Relaxed structures from a DFT study of these cases:
- (ethylcyclopentadienyl)(pyrrolyl)ruthenium adsorbed on a full inhibitor layer of aniline (bound by aniline → C6H6N* + ½ H2; 1.9 per nm²) on bare Ru(0001)
- the reaction Ru(EtCp)(NC4H4) → C11H12NRu* + H* (by C-H scission; Ru(EtCp)(NC4H4) = (ethylcyclopentadienyl)(pyrrolyl)ruthenium) at a full inhibitor layer of aniline (bound by aniline → C6H6N* + ½ H2; 1.9 per nm²) on bare Ru(0001)
- the reaction [C6H5N]H* + Ru(EtCp)(NC4H4) → [C6H5N]Ru(NC4H4)* + EtCpH (Ru(EtCp)(NC4H4) = (ethylcyclopentadienyl)(pyrrolyl)ruthenium) at a full inhibitor layer of aniline (bound by aniline → C6H6N* + ½ H2; 1.9 per nm²) on bare Ru(0001)
- (ethylcyclopentadienyl)(pyrrolyl)ruthenium adsorbed on a full inhibitor layer of aniline (bound by aniline → C6H6N* + ½ H2; 1.9 per nm²), less one molecule per cell, on bare Ru(0001)
- the reaction Ru(EtCp)(NC4H4) → Ru(EtCp)* + NC4H4* (Ru(EtCp)(NC4H4) = (ethylcyclopentadienyl)(pyrrolyl)ruthenium) at a full inhibitor layer of aniline (bound by aniline → C6H6N* + ½ H2; 1.9 per nm²), less one molecule per cell, on bare Ru(0001)

They can include metastable forms and reference structures, such as a clean host or a free molecule. Learned potentials proposed many of the starting structures, and made any amorphous part.

A slab (C22H21N4Ru101), relaxed in r2SCAN+rVV10 with the first 50 atoms held:
148
Lattice="13.485 0 0 -6.7425 11.6784 0 0 0 27.5" pbc="T T F"
Ru 0 1.557 6
Ru 2.697 1.557 6
Ru 5.394 1.557 6
Ru 8.091 1.557 6
Ru 10.788 1.557 6
Ru -1.349 3.893 6
Ru 1.348 3.893 6
Ru 4.045 3.893 6
Ru 6.742 3.893 6
Ru 9.439 3.893 6
Ru -2.697 6.229 6
Ru 0 6.229 6
Ru 2.697 6.229 6
Ru 5.394 6.229 6
Ru 8.091 6.229 6
Ru -4.046 8.564 6
Ru -1.349 8.564 6
Ru 1.348 8.564 6
Ru 4.045 8.564 6
Ru 6.742 8.564 6
Ru -5.394 10.9 6
Ru -2.697 10.9 6
Ru 0 10.9 6
Ru 2.697 10.9 6
Ru 5.394 10.9 6
Ru 1.348 0.779 8.126
Ru 4.045 0.779 8.126
Ru 6.742 0.779 8.126
Ru 9.439 0.779 8.126
Ru 12.136 0.779 8.126
Ru 0 3.114 8.126
Ru 2.697 3.114 8.126
Ru 5.394 3.114 8.126
Ru 8.091 3.114 8.126
Ru 10.788 3.114 8.126
Ru -1.349 5.45 8.126
Ru 1.348 5.45 8.126
Ru 4.045 5.45 8.126
Ru 6.742 5.45 8.126
Ru 9.439 5.45 8.126
Ru -2.697 7.786 8.126
Ru 0 7.786 8.126
Ru 2.697 7.786 8.126
Ru 5.394 7.786 8.126
Ru 8.091 7.786 8.126
Ru -4.046 10.121 8.126
Ru -1.349 10.121 8.126
Ru 1.348 10.121 8.126
Ru 4.045 10.121 8.126
Ru 6.742 10.121 8.126
Ru 2.689 1.564 10.237
Ru 5.404 1.55 10.246
Ru 8.104 1.557 10.243
Ru 10.807 1.562 10.225
Ru -1.344 3.898 10.225
Ru 1.348 3.906 10.249
Ru 9.44 3.899 10.246
Ru 5.398 6.228 10.226
Ru -1.347 8.558 10.242
Ru 1.342 8.561 10.243
Ru 4.037 8.566 10.245
Ru 6.746 8.561 10.248
Ru -2.69 10.904 10.224
Ru -0.001 1.554 10.252
Ru 4.059 3.893 10.256
Ru 6.749 3.874 10.254
Ru -2.705 6.235 10.262
Ru 0.003 6.219 10.27
Ru 2.699 6.235 10.262
Ru 8.085 6.233 10.274
Ru -4.045 8.561 10.262
Ru -5.39 10.904 10.254
Ru 0.006 10.903 10.278
Ru 2.693 10.908 10.253
Ru 5.399 10.906 10.255
Ru 12.148 0.725 12.297
Ru 1.34 0.775 12.303
Ru 4.022 0.832 12.306
Ru 9.448 0.75 12.326
Ru 0.037 3.088 12.328
Ru 2.701 3.122 12.267
Ru 5.411 3.103 12.301
Ru 8.12 3.092 12.287
Ru 10.784 3.103 12.318
Ru 4.05 5.439 12.321
Ru 6.782 5.389 12.343
Ru -1.368 5.499 12.341
Ru 9.446 5.451 12.295
Ru -2.683 7.793 12.291
Ru 0.033 7.818 12.28
Ru 2.66 7.842 12.292
Ru 5.388 7.818 12.313
Ru -4.06 10.122 12.318
Ru -1.343 10.093 12.341
Ru 4.057 10.152 12.286
Ru 6.715 10.154 12.282
Ru 6.782 0.799 12.44
Ru 1.367 5.483 12.36
Ru 8.099 7.786 12.352
Ru 1.399 10.111 12.353
C 2.787 0.043 14.392
C 5.278 0.084 14.428
N 6.409 0.84 14.413
C -1.124 2.59 14.413
C -2.442 4.666 14.434
C 5.597 4.739 14.422
C 4.303 6.83 14.429
C 6.793 6.928 14.444
C 5.512 7.613 14.444
Ru 8.265 0.143 14.494
C 4.009 0.79 14.452
C 11.076 3.231 14.46
C 0.098 3.336 14.458
C 0.046 4.788 14.451
C -1.243 5.449 14.495
C 4.324 5.403 14.474
N 1.221 5.468 14.503
C 6.822 5.48 14.492
N 7.93 7.678 14.49
C -2.707 9.608 14.455
C -3.964 10.291 14.472
C -1.454 10.305 14.484
H 1.857 0.563 14.647
H 12.415 1.535 14.678
H 5.643 3.68 14.691
H 10.106 5.152 14.713
H 1.041 6.445 14.743
H 3.373 7.316 14.719
H -2.708 8.553 14.738
H 8.714 7.084 14.762
H -4.84 9.763 14.829
H 4.009 1.798 14.854
H 10.226 2.684 14.854
H 0.991 2.891 14.883
H 3.447 4.89 14.853
H 7.709 4.997 14.892
H -1.277 6.456 14.902
H 5.501 8.605 14.884
H -0.576 9.836 14.916
H 3.099 9.442 15.093
H 11.126 0.13 15.436
C 2.718 10.333 15.568
C 3.388 11.567 15.766
N 1.46 10.332 16.163
C 9.225 0.707 16.498
C 1.332 11.587 16.709
H 9.381 1.719 16.837
H 7.161 0.194 17.21

A slab (C29H31N4Ru101), relaxed in r2SCAN+rVV10 with the first 50 atoms held:
165
Lattice="13.485 0 0 -6.7425 11.6784 0 0 0 27.5" pbc="T T F"
Ru 0 1.557 6
Ru 2.697 1.557 6
Ru 5.394 1.557 6
Ru 8.091 1.557 6
Ru 10.788 1.557 6
Ru -1.349 3.893 6
Ru 1.348 3.893 6
Ru 4.045 3.893 6
Ru 6.742 3.893 6
Ru 9.439 3.893 6
Ru -2.697 6.229 6
Ru 0 6.229 6
Ru 2.697 6.229 6
Ru 5.394 6.229 6
Ru 8.091 6.229 6
Ru -4.046 8.564 6
Ru -1.349 8.564 6
Ru 1.348 8.564 6
Ru 4.045 8.564 6
Ru 6.742 8.564 6
Ru -5.394 10.9 6
Ru -2.697 10.9 6
Ru 0 10.9 6
Ru 2.697 10.9 6
Ru 5.394 10.9 6
Ru 1.348 0.779 8.126
Ru 4.045 0.779 8.126
Ru 6.742 0.779 8.126
Ru 9.439 0.779 8.126
Ru 12.136 0.779 8.126
Ru 0 3.114 8.126
Ru 2.697 3.114 8.126
Ru 5.394 3.114 8.126
Ru 8.091 3.114 8.126
Ru 10.788 3.114 8.126
Ru -1.349 5.45 8.126
Ru 1.348 5.45 8.126
Ru 4.045 5.45 8.126
Ru 6.742 5.45 8.126
Ru 9.439 5.45 8.126
Ru -2.697 7.786 8.126
Ru 0 7.786 8.126
Ru 2.697 7.786 8.126
Ru 5.394 7.786 8.126
Ru 8.091 7.786 8.126
Ru -4.046 10.121 8.126
Ru -1.349 10.121 8.126
Ru 1.348 10.121 8.126
Ru 4.045 10.121 8.126
Ru 6.742 10.121 8.126
Ru 5.396 1.549 10.247
Ru -0.002 1.555 10.244
Ru 2.695 1.57 10.222
Ru 8.094 1.576 10.236
Ru 10.811 1.568 10.233
Ru -1.355 3.9 10.226
Ru 4.046 3.896 10.248
Ru 6.757 3.874 10.247
Ru 5.393 6.226 10.219
Ru 4.037 8.557 10.245
Ru -5.395 10.894 10.237
Ru 0.016 10.897 10.243
Ru 2.698 10.878 10.23
Ru 1.339 3.903 10.255
Ru 9.422 3.888 10.258
Ru -2.702 6.23 10.253
Ru 0 6.221 10.267
Ru 2.688 6.229 10.254
Ru 8.087 6.228 10.261
Ru -4.047 8.57 10.265
Ru -1.343 8.57 10.261
Ru 1.34 8.564 10.266
Ru 6.746 8.559 10.256
Ru -2.686 10.886 10.252
Ru 5.396 10.895 10.253
Ru 9.45 0.736 12.254
Ru 12.136 0.749 12.298
Ru 1.344 0.794 12.331
Ru 4.04 0.806 12.272
Ru 6.759 0.789 12.288
Ru 0.002 3.111 12.301
Ru 2.7 3.111 12.279
Ru 5.401 3.1 12.277
Ru 10.787 3.118 12.336
Ru 4.046 5.439 12.299
Ru 6.781 5.387 12.317
Ru 9.461 5.458 12.289
Ru -2.692 7.786 12.27
Ru 0.006 7.804 12.296
Ru 2.667 7.82 12.296
Ru 5.394 7.788 12.304
Ru 8.111 7.767 12.346
Ru 1.411 10.095 12.319
Ru 4.039 10.109 12.301
Ru 6.727 10.131 12.313
Ru 8.06 3 12.411
Ru -1.377 5.512 12.371
Ru 1.367 5.456 12.352
Ru -4.061 10.089 12.364
Ru -1.287 10.116 12.408
H 5.32 10.892 13.41
H 9.954 1.022 13.954
C 7.748 1.778 14.319
C 5.65 4.726 14.3
C 3.887 0.685 14.4
C 8.911 0.889 14.429
C 2.566 1.254 14.398
C -0.128 3.33 14.425
C -0.005 4.779 14.431
C -2.48 4.955 14.433
C 4.366 5.358 14.431
C 6.869 5.465 14.439
C 4.333 6.781 14.421
C 6.82 6.909 14.435
C 5.532 7.576 14.438
C -5.154 10.672 14.409
C -2.712 10.942 14.439
C 1.407 0.427 14.463
C -1.438 2.73 14.459
C 10.865 3.519 14.49
H 5.718 3.655 14.478
N 1.247 5.312 14.466
C -1.198 5.59 14.515
N 7.953 7.66 14.493
C -3.86 10.088 14.515
N -1.46 10.382 14.517
Ru 0.423 11.178 14.64
H 2.491 2.304 14.685
H 10.137 5.544 14.729
H 3.404 7.248 14.718
H 7.499 10.026 14.682
H 4.721 1.255 14.761
H 11.976 1.695 14.788
H 3.509 4.818 14.821
H 7.763 4.971 14.807
H 1.22 6.27 14.827
H 8.732 7.057 14.754
H 0.489 0.801 14.897
H 0.678 2.815 14.926
H 9.957 3.114 14.92
H -1.1 6.596 14.914
H 5.494 8.566 14.881
H -3.753 9.086 14.911
H -1.499 9.428 14.87
H 2.676 8.989 15.042
C 7.056 1.534 15.608
N 0.689 9.374 15.633
C 8.954 0.19 15.659
C 1.865 8.687 15.69
H 5.17 2.663 15.752
H 2.982 11.181 15.975
C 7.809 0.595 16.392
C 5.946 2.219 16.37
C -0.133 8.837 16.593
H 7.053 4.057 16.734
C 1.797 7.697 16.662
H -1.097 9.269 16.818
H 2.575 6.993 16.918
H 5.44 1.458 16.973
C 0.512 7.793 17.238
C 6.514 3.296 17.298
H 7.549 0.275 17.391
H 5.71 3.79 17.847
H 7.206 2.86 18.021
H 0.105 7.188 18.034

A slab (C23H25N3Ru101), relaxed in r2SCAN+rVV10 with the first 50 atoms held:
152
Lattice="13.485 0 0 -6.7425 11.6784 0 0 0 27.5" pbc="T T F"
Ru 0 1.557 6
Ru 2.697 1.557 6
Ru 5.394 1.557 6
Ru 8.091 1.557 6
Ru 10.788 1.557 6
Ru -1.349 3.893 6
Ru 1.348 3.893 6
Ru 4.045 3.893 6
Ru 6.742 3.893 6
Ru 9.439 3.893 6
Ru -2.697 6.229 6
Ru 0 6.229 6
Ru 2.697 6.229 6
Ru 5.394 6.229 6
Ru 8.091 6.229 6
Ru -4.046 8.564 6
Ru -1.349 8.564 6
Ru 1.348 8.564 6
Ru 4.045 8.564 6
Ru 6.742 8.564 6
Ru -5.394 10.9 6
Ru -2.697 10.9 6
Ru 0 10.9 6
Ru 2.697 10.9 6
Ru 5.394 10.9 6
Ru 1.348 0.779 8.126
Ru 4.045 0.779 8.126
Ru 6.742 0.779 8.126
Ru 9.439 0.779 8.126
Ru 12.136 0.779 8.126
Ru 0 3.114 8.126
Ru 2.697 3.114 8.126
Ru 5.394 3.114 8.126
Ru 8.091 3.114 8.126
Ru 10.788 3.114 8.126
Ru -1.349 5.45 8.126
Ru 1.348 5.45 8.126
Ru 4.045 5.45 8.126
Ru 6.742 5.45 8.126
Ru 9.439 5.45 8.126
Ru -2.697 7.786 8.126
Ru 0 7.786 8.126
Ru 2.697 7.786 8.126
Ru 5.394 7.786 8.126
Ru 8.091 7.786 8.126
Ru -4.046 10.121 8.126
Ru -1.349 10.121 8.126
Ru 1.348 10.121 8.126
Ru 4.045 10.121 8.126
Ru 6.742 10.121 8.126
Ru 10.798 1.549 10.229
Ru 2.688 1.565 10.249
Ru -1.34 3.896 10.247
Ru 4.052 3.892 10.246
Ru 0.021 6.235 10.227
Ru 5.391 6.228 10.228
Ru -1.344 8.558 10.241
Ru -5.397 10.908 10.246
Ru -2.698 10.902 10.221
Ru 2.706 10.906 10.238
Ru 5.399 10.894 10.218
Ru -0.015 1.567 10.285
Ru 5.388 1.551 10.261
Ru 8.091 1.552 10.262
Ru 1.35 3.898 10.251
Ru 6.742 3.887 10.255
Ru 9.447 3.897 10.251
Ru -2.703 6.231 10.254
Ru 2.708 6.236 10.257
Ru 8.09 6.233 10.27
Ru -4.043 8.559 10.262
Ru 1.349 8.568 10.259
Ru 4.043 8.566 10.258
Ru 6.752 8.558 10.253
Ru -0.004 10.908 10.256
Ru 1.331 0.813 12.308
Ru 4.018 0.83 12.319
Ru 6.738 0.794 12.349
Ru 0.058 3.143 12.334
Ru 2.648 3.141 12.28
Ru 5.403 3.114 12.291
Ru 8.089 3.11 12.275
Ru 4.03 5.432 12.346
Ru 6.773 5.414 12.321
Ru 9.504 5.42 12.323
Ru -1.348 5.503 12.299
Ru 1.337 5.454 12.292
Ru -2.666 7.753 12.29
Ru 0.037 7.755 12.281
Ru 2.648 7.824 12.313
Ru 5.394 7.819 12.321
Ru -4.057 10.129 12.318
Ru -1.323 10.089 12.322
Ru 1.383 10.085 12.279
Ru 4.049 10.14 12.282
Ru 6.743 10.146 12.27
Ru 12.169 0.738 12.406
Ru 9.421 0.786 12.364
Ru 10.815 3.147 12.389
Ru 8.11 7.782 12.352
C 5.383 0.043 14.438
C 2.893 0.064 14.407
C 11.903 1.385 14.428
C 9.632 1.751 14.376
N 10.896 2.414 14.351
C 5.464 4.826 14.443
C 6.796 6.936 14.441
C 4.303 6.994 14.438
C -2.666 9.595 14.437
C 11.272 0.106 14.49
C 9.83 0.335 14.481
N 6.551 0.75 14.485
C 4.137 0.778 14.455
Ru -1.965 4.378 14.511
C 6.737 5.488 14.473
C 4.238 5.563 14.501
N 7.976 7.616 14.49
C 5.557 7.693 14.456
C -3.902 10.311 14.473
C -1.396 10.268 14.472
H 1.988 0.618 14.669
H 8.768 2.295 14.745
H 5.448 3.768 14.714
H 8.724 6.944 14.669
H 3.406 7.551 14.71
H -2.694 8.54 14.71
H 7.301 0.121 14.765
H 7.607 4.954 14.846
H -4.785 9.802 14.84
H -0.653 1.653 14.911
H 4.161 1.783 14.861
H 3.35 5.089 14.902
H 5.608 8.689 14.881
H -0.534 9.752 14.884
H 4.986 10.917 14.949
H -0.856 7.104 15.011
H 2.407 11.317 14.952
H 0.712 4.986 15.511
C -1.164 6.202 15.518
C -0.325 5.081 15.796
C -2.464 5.905 16.03
H -3.324 6.558 16.007
C -1.1 4.113 16.499
C -2.438 4.616 16.645
H -0.751 3.152 16.849
H 8.971 4.279 16.918
H 9.976 2.868 17.202
C 9.918 3.949 17.358
C 9.929 4.259 18.857
H 9.843 5.332 19.034
H 10.859 3.919 19.316
H 9.099 3.761 19.361

A slab (C23H25N3Ru101), relaxed in r2SCAN+rVV10 with the first 50 atoms held:
152
Lattice="13.485 0 0 -6.7425 11.6784 0 0 0 27.5" pbc="T T F"
Ru 0 1.557 6
Ru 2.697 1.557 6
Ru 5.394 1.557 6
Ru 8.091 1.557 6
Ru 10.788 1.557 6
Ru -1.349 3.893 6
Ru 1.348 3.893 6
Ru 4.045 3.893 6
Ru 6.742 3.893 6
Ru 9.439 3.893 6
Ru -2.697 6.229 6
Ru 0 6.229 6
Ru 2.697 6.229 6
Ru 5.394 6.229 6
Ru 8.091 6.229 6
Ru -4.046 8.564 6
Ru -1.349 8.564 6
Ru 1.348 8.564 6
Ru 4.045 8.564 6
Ru 6.742 8.564 6
Ru -5.394 10.9 6
Ru -2.697 10.9 6
Ru 0 10.9 6
Ru 2.697 10.9 6
Ru 5.394 10.9 6
Ru 1.348 0.779 8.126
Ru 4.045 0.779 8.126
Ru 6.742 0.779 8.126
Ru 9.439 0.779 8.126
Ru 12.136 0.779 8.126
Ru 0 3.114 8.126
Ru 2.697 3.114 8.126
Ru 5.394 3.114 8.126
Ru 8.091 3.114 8.126
Ru 10.788 3.114 8.126
Ru -1.349 5.45 8.126
Ru 1.348 5.45 8.126
Ru 4.045 5.45 8.126
Ru 6.742 5.45 8.126
Ru 9.439 5.45 8.126
Ru -2.697 7.786 8.126
Ru 0 7.786 8.126
Ru 2.697 7.786 8.126
Ru 5.394 7.786 8.126
Ru 8.091 7.786 8.126
Ru -4.046 10.121 8.126
Ru -1.349 10.121 8.126
Ru 1.348 10.121 8.126
Ru 4.045 10.121 8.126
Ru 6.742 10.121 8.126
Ru 2.688 1.567 10.249
Ru 10.799 1.55 10.228
Ru -1.34 3.895 10.248
Ru 4.052 3.893 10.247
Ru 0.02 6.236 10.227
Ru 5.392 6.228 10.228
Ru -1.344 8.559 10.241
Ru -5.396 10.908 10.247
Ru -2.697 10.902 10.222
Ru 2.706 10.907 10.24
Ru 5.399 10.893 10.218
Ru -0.014 1.569 10.286
Ru 5.389 1.552 10.261
Ru 8.092 1.552 10.263
Ru 1.35 3.898 10.251
Ru 6.743 3.887 10.255
Ru 9.449 3.896 10.253
Ru -2.703 6.232 10.255
Ru 2.708 6.236 10.258
Ru 8.09 6.233 10.271
Ru -4.043 8.56 10.263
Ru 1.35 8.568 10.26
Ru 4.043 8.566 10.257
Ru 6.753 8.558 10.254
Ru -0.003 10.908 10.257
Ru 1.335 0.815 12.308
Ru 4.017 0.833 12.317
Ru 6.739 0.795 12.35
Ru 0.058 3.144 12.337
Ru 2.648 3.144 12.281
Ru 5.406 3.116 12.293
Ru 8.09 3.11 12.276
Ru 4.032 5.434 12.346
Ru 6.776 5.417 12.319
Ru 9.503 5.422 12.324
Ru -1.348 5.504 12.297
Ru 1.338 5.457 12.292
Ru -2.665 7.754 12.292
Ru 0.036 7.756 12.282
Ru 2.65 7.826 12.314
Ru 5.395 7.822 12.318
Ru -4.055 10.131 12.317
Ru -1.323 10.092 12.322
Ru 1.383 10.086 12.28
Ru 4.049 10.139 12.283
Ru 6.746 10.147 12.27
Ru 12.171 0.738 12.401
Ru 9.423 0.787 12.361
Ru 10.817 3.145 12.393
Ru 8.113 7.785 12.354
C 5.379 0.044 14.438
C 2.888 0.086 14.401
C 11.907 1.359 14.428
C 9.644 1.754 14.379
N 10.915 2.404 14.356
C 5.472 4.835 14.443
C 6.799 6.949 14.439
C 4.306 7.001 14.435
C -2.689 9.607 14.439
C 11.26 0.088 14.486
C 9.822 0.336 14.482
N 6.551 0.744 14.487
C 4.138 0.789 14.452
Ru -1.881 4.352 14.507
C 6.742 5.503 14.468
C 4.244 5.569 14.502
N 7.978 7.631 14.494
C 5.559 7.703 14.452
C -3.918 10.334 14.472
C -1.412 10.269 14.472
H 1.987 0.648 14.662
H 8.78 2.303 14.737
H 5.46 3.778 14.715
H 8.73 6.967 14.692
H 3.409 7.557 14.711
H -2.732 8.554 14.717
H 7.297 0.109 14.764
H 7.613 4.973 14.839
H -4.806 9.832 14.838
H -0.645 1.611 14.91
H 4.17 1.794 14.857
H 3.36 5.094 14.911
H 5.607 8.7 14.877
H -0.556 9.746 14.888
H 4.964 10.891 14.937
H 2.39 11.326 14.95
H -1.068 7.162 15.019
H 0.793 5.253 15.243
C -1.205 6.213 15.514
C -0.21 5.203 15.641
C -2.391 5.743 16.162
H -3.323 6.282 16.247
H 8.672 3.875 16.292
C -0.774 4.118 16.379
H -0.265 3.207 16.657
C -2.126 4.456 16.716
H 10.602 2.551 17.252
C 8.957 3.943 17.343
C 10.429 3.599 17.517
H 8.738 4.957 17.683
H 8.327 3.257 17.909
H 10.705 3.693 18.574

A slab (C23H25N3Ru101), relaxed in r2SCAN+rVV10 with the first 50 atoms held:
152
Lattice="13.485 0 0 -6.7425 11.6784 0 0 0 27.5" pbc="T T F"
Ru 0 1.557 6
Ru 2.697 1.557 6
Ru 5.394 1.557 6
Ru 8.091 1.557 6
Ru 10.788 1.557 6
Ru -1.349 3.893 6
Ru 1.348 3.893 6
Ru 4.045 3.893 6
Ru 6.742 3.893 6
Ru 9.439 3.893 6
Ru -2.697 6.229 6
Ru 0 6.229 6
Ru 2.697 6.229 6
Ru 5.394 6.229 6
Ru 8.091 6.229 6
Ru -4.046 8.564 6
Ru -1.349 8.564 6
Ru 1.348 8.564 6
Ru 4.045 8.564 6
Ru 6.742 8.564 6
Ru -5.394 10.9 6
Ru -2.697 10.9 6
Ru 0 10.9 6
Ru 2.697 10.9 6
Ru 5.394 10.9 6
Ru 1.348 0.779 8.126
Ru 4.045 0.779 8.126
Ru 6.742 0.779 8.126
Ru 9.439 0.779 8.126
Ru 12.136 0.779 8.126
Ru 0 3.114 8.126
Ru 2.697 3.114 8.126
Ru 5.394 3.114 8.126
Ru 8.091 3.114 8.126
Ru 10.788 3.114 8.126
Ru -1.349 5.45 8.126
Ru 1.348 5.45 8.126
Ru 4.045 5.45 8.126
Ru 6.742 5.45 8.126
Ru 9.439 5.45 8.126
Ru -2.697 7.786 8.126
Ru 0 7.786 8.126
Ru 2.697 7.786 8.126
Ru 5.394 7.786 8.126
Ru 8.091 7.786 8.126
Ru -4.046 10.121 8.126
Ru -1.349 10.121 8.126
Ru 1.348 10.121 8.126
Ru 4.045 10.121 8.126
Ru 6.742 10.121 8.126
Ru 2.689 1.563 10.247
Ru 1.356 3.901 10.236
Ru 4.056 3.894 10.244
Ru 6.748 3.891 10.249
Ru 0.018 6.242 10.227
Ru 2.707 6.237 10.247
Ru 5.39 6.228 10.224
Ru 8.086 6.243 10.241
Ru 6.745 8.564 10.246
Ru -5.387 10.904 10.242
Ru -2.694 10.903 10.223
Ru 2.704 10.9 10.234
Ru 5.401 10.9 10.229
Ru -0.003 1.555 10.257
Ru 5.395 1.555 10.259
Ru 8.098 1.555 10.267
Ru 10.798 1.574 10.253
Ru -1.369 3.877 10.261
Ru 9.468 3.891 10.263
Ru -2.7 6.237 10.277
Ru -4.034 8.554 10.279
Ru -1.356 8.554 10.257
Ru 1.348 8.566 10.258
Ru 4.037 8.565 10.255
Ru -0.002 10.908 10.254
Ru 1.358 0.798 12.304
Ru 4.02 0.846 12.328
Ru 6.745 0.794 12.346
Ru 9.441 0.772 12.337
Ru 0.067 3.125 12.283
Ru 2.65 3.149 12.273
Ru 5.423 3.121 12.288
Ru 8.094 3.124 12.278
Ru -1.194 5.384 12.299
Ru 6.78 5.43 12.322
Ru 1.331 5.45 12.285
Ru 0.034 7.778 12.287
Ru 2.647 7.811 12.312
Ru 5.383 7.829 12.297
Ru 8.075 7.81 12.348
Ru -4.036 10.12 12.328
Ru -1.33 10.098 12.311
Ru 1.373 10.084 12.271
Ru 4.037 10.147 12.282
Ru 6.748 10.154 12.264
Ru 12.184 0.763 12.369
Ru 4.03 5.437 12.352
Ru 9.404 5.425 12.352
Ru -2.68 7.755 12.361
Ru 10.787 3.228 12.577
Ru -2.598 5.693 14.242
C 5.362 0.067 14.435
C 2.875 0.256 14.396
C 9.659 1.364 14.443
N 10.752 2.237 14.436
C 4.209 6.963 14.415
C 6.705 7.027 14.433
C 5.432 7.723 14.43
C 10.099 0.004 14.467
C 11.562 0.051 14.48
N 6.575 0.695 14.484
C 4.166 0.882 14.459
C 11.902 1.438 14.454
C 5.47 4.858 14.456
C 4.21 5.535 14.509
C 6.711 5.576 14.474
N 7.848 7.765 14.478
C -2.832 9.713 14.464
C -1.513 10.299 14.454
C -4.008 10.504 14.482
H 7.287 0.01 14.739
H 2.012 0.87 14.671
H 5.504 3.802 14.73
H 8.637 7.147 14.693
H 3.288 7.486 14.682
H -2.929 8.664 14.728
H 8.698 1.727 14.79
H -0.654 1.869 14.81
H 7.601 5.084 14.846
H -4.928 10.06 14.846
H 4.259 1.886 14.859
H 3.34 5.025 14.906
H 5.425 8.719 14.858
H -0.686 9.738 14.881
H 2.785 10.85 14.859
H 5.445 10.954 14.903
H 0.153 5.608 15.456
H -1.2 7.899 15.737
C -0.874 5.702 15.774
C -1.604 6.911 15.885
H -1.541 3.587 15.996
C -1.767 4.639 16.044
H 9.066 3.559 16.21
C -2.941 6.594 16.286
C 10.432 5.176 16.383
H -3.72 7.306 16.521
C 9.265 4.393 16.889
H 8.376 5.03 16.891
H 10.378 3.187 18.312
C 9.511 3.85 18.299
H 8.646 3.285 18.651
H 9.7 4.662 19.003
